Relaxed crystal structures

KScHBP2O9 (P-1), relaxed in r2SCAN:
{"group": "P-1", "cell": {"a": 5.277, "b": 8.327, "c": 8.33, "alpha": 88.69, "beta": 79.77, "gamma": 86.8}, "sites": [["K", "2i", 0.2208, 0.3205, 0.119], ["Sc", "2i", 0.2201, 0.8027, 0.1983], ["H", "2i", 0.0911, 0.8741, 0.5222], ["B", "2i", 0.3909, 0.7289, 0.5613], ["P", "2i", 0.2868, 0.9427, 0.8068], ["P", "2i", 0.3073, 0.426, 0.7015], ["O", "2i", 0.0384, 0.998, 0.7445], ["O", "2i", 0.0614, 0.3646, 0.8], ["O", "2i", 0.2202, 0.8043, 0.4568], ["O", "2i", 0.2212, 0.8264, 0.952], ["O", "2i", 0.2432, 0.6059, 0.6647], ["O", "2i", 0.3732, 0.3387, 0.5353], ["O", "2i", 0.437, 0.0812, 0.8475], ["O", "2i", 0.4691, 0.8467, 0.6679], ["O", "2i", 0.4677, 0.5921, 0.2063]]}

K2Y2B2P4O16(OH)2 (P-1), relaxed in r2SCAN:
{"group": "P-1", "cell": {"a": 5.441, "b": 8.41, "c": 8.571, "alpha": 90.24, "beta": 78.67, "gamma": 87.37}, "sites": [["K", "2i", 0.2078, 0.3181, 0.1237], ["Y", "2i", 0.2119, 0.8014, 0.2053], ["H", "2i", 0.1261, 0.8879, 0.5426], ["B", "2i", 0.4039, 0.7323, 0.5603], ["P", "2i", 0.2916, 0.9362, 0.808], ["P", "2i", 0.3144, 0.4339, 0.6991], ["O", "2i", 0.0543, 0.9837, 0.7428], ["O", "2i", 0.0739, 0.3811, 0.8031], ["O", "2i", 0.2366, 0.8152, 0.4687], ["O", "2i", 0.2236, 0.8221, 0.9467], ["O", "2i", 0.256, 0.6077, 0.6529], ["O", "2i", 0.3686, 0.3315, 0.5429], ["O", "2i", 0.4221, 0.0798, 0.8534], ["O", "2i", 0.482, 0.8432, 0.6722], ["O", "2i", 0.4637, 0.5784, 0.217]]}

K2In2B2P4O16(OH)2 (P-1), relaxed in r2SCAN:
{"group": "P-1", "cell": {"a": 5.273, "b": 8.216, "c": 8.475, "alpha": 88.57, "beta": 79.77, "gamma": 87.03}, "sites": [["K", "2i", 0.2207, 0.3252, 0.1127], ["In", "2i", 0.2245, 0.8071, 0.2001], ["H", "2i", 0.0686, 0.8648, 0.5227], ["B", "2i", 0.3927, 0.7347, 0.5572], ["P", "2i", 0.282, 0.9332, 0.8118], ["P", "2i", 0.3058, 0.4254, 0.6981], ["O", "2i", 0.0229, 0.9785, 0.7578], ["O", "2i", 0.0583, 0.3699, 0.7996], ["O", "2i", 0.2392, 0.8058, 0.9481], ["O", "2i", 0.2205, 0.8157, 0.4569], ["O", "2i", 0.2449, 0.6045, 0.6496], ["O", "2i", 0.3689, 0.3239, 0.5423], ["O", "2i", 0.4129, 0.0811, 0.8557], ["O", "2i", 0.4694, 0.5853, 0.2108], ["O", "2i", 0.4669, 0.849, 0.6682]]}

Rb2In2B2P4O16(OH)2 (P-1), relaxed in r2SCAN:
{"group": "P-1", "cell": {"a": 5.342, "b": 8.405, "c": 8.461, "alpha": 87.72, "beta": 80.11, "gamma": 86.92}, "sites": [["Rb", "2i", 0.2232, 0.3288, 0.1173], ["In", "2i", 0.2192, 0.8116, 0.2055], ["H", "2i", 0.0961, 0.8771, 0.5284], ["B", "2i", 0.3912, 0.7278, 0.5632], ["P", "2i", 0.284, 0.9345, 0.8092], ["P", "2i", 0.3087, 0.4186, 0.6943], ["O", "2i", 0.0363, 0.9844, 0.7453], ["O", "2i", 0.0633, 0.3602, 0.7906], ["O", "2i", 0.2197, 0.808, 0.4628], ["O", "2i", 0.2248, 0.818, 0.9532], ["O", "2i", 0.2508, 0.5979, 0.6566], ["O", "2i", 0.3729, 0.3304, 0.5334], ["O", "2i", 0.4264, 0.075, 0.8469], ["O", "2i", 0.4617, 0.841, 0.6728], ["O", "2i", 0.4697, 0.5991, 0.2132]]}

Rb2Ga2B2P4O16(OH)2 (P-1), relaxed in r2SCAN:
{"group": "P-1", "cell": {"a": 5.159, "b": 8.148, "c": 8.353, "alpha": 85.38, "beta": 81.3, "gamma": 86.4}, "sites": [["Rb", "2i", 0.2231, 0.3349, 0.1144], ["Ga", "2i", 0.2333, 0.8107, 0.1957], ["H", "2i", 0.0327, 0.8382, 0.488], ["B", "2i", 0.3759, 0.7336, 0.5567], ["P", "2i", 0.2778, 0.9363, 0.8177], ["P", "2i", 0.2983, 0.4084, 0.6891], ["O", "2i", 0.0048, 0.9952, 0.7788], ["O", "2i", 0.0478, 0.3454, 0.7853], ["O", "2i", 0.2118, 0.8138, 0.4401], ["O", "2i", 0.2484, 0.8053, 0.962], ["O", "2i", 0.2326, 0.5939, 0.6448], ["O", "2i", 0.3678, 0.3182, 0.5296], ["O", "2i", 0.4423, 0.0754, 0.8449], ["O", "2i", 0.4317, 0.8474, 0.6705], ["O", "2i", 0.4705, 0.6072, 0.2155]]}

Rb2Ga2B2P4O16(OH)2 (P1), relaxed in r2SCAN:
{"group": "P1", "cell": {"a": 5.158, "b": 8.177, "c": 8.329, "alpha": 85.44, "beta": 81.22, "gamma": 86.47}, "sites": [["Rb", "1a", 0.2231, 0.3349, 0.1144], ["Rb", "1a", 0.7757, 0.6681, 0.882], ["Ga", "1a", 0.2301, 0.811, 0.1956], ["Ga", "1a", 0.7665, 0.1903, 0.8048], ["H", "1a", 0.0679, 0.883, 0.4865], ["H", "1a", 0.9803, 0.2066, 0.5147], ["B", "1a", 0.3749, 0.7337, 0.556], ["B", "1a", 0.6244, 0.2685, 0.4419], ["P", "1a", 0.2773, 0.9382, 0.816], ["P", "1a", 0.7207, 0.0633, 0.1833], ["P", "1a", 0.2985, 0.41, 0.6904], ["P", "1a", 0.6989, 0.5927, 0.3088], ["O", "1a", 0.0051, 0.9976, 0.7766], ["O", "1a", 0.9936, 0.0047, 0.2221], ["O", "1a", 0.0476, 0.3463, 0.7861], ["O", "1a", 0.9492, 0.6554, 0.2118], ["O", "1a", 0.2113, 0.8125, 0.4391], ["O", "1a", 0.7968, 0.1937, 0.557], ["O", "1a", 0.2469, 0.8083, 0.9607], ["O", "1a", 0.7512, 0.1944, 0.039], ["O", "1a", 0.2326, 0.5944, 0.6466], ["O", "1a", 0.7639, 0.4067, 0.3496], ["O", "1a", 0.367, 0.3194, 0.53], ["O", "1a", 0.6294, 0.678, 0.4707], ["O", "1a", 0.4434, 0.0767, 0.8419], ["O", "1a", 0.5558, 0.9256, 0.1545], ["O", "1a", 0.4303, 0.8492, 0.6682], ["O", "1a", 0.5664, 0.1515, 0.3317], ["O", "1a", 0.4667, 0.6092, 0.214], ["O", "1a", 0.5292, 0.3934, 0.7861]]}
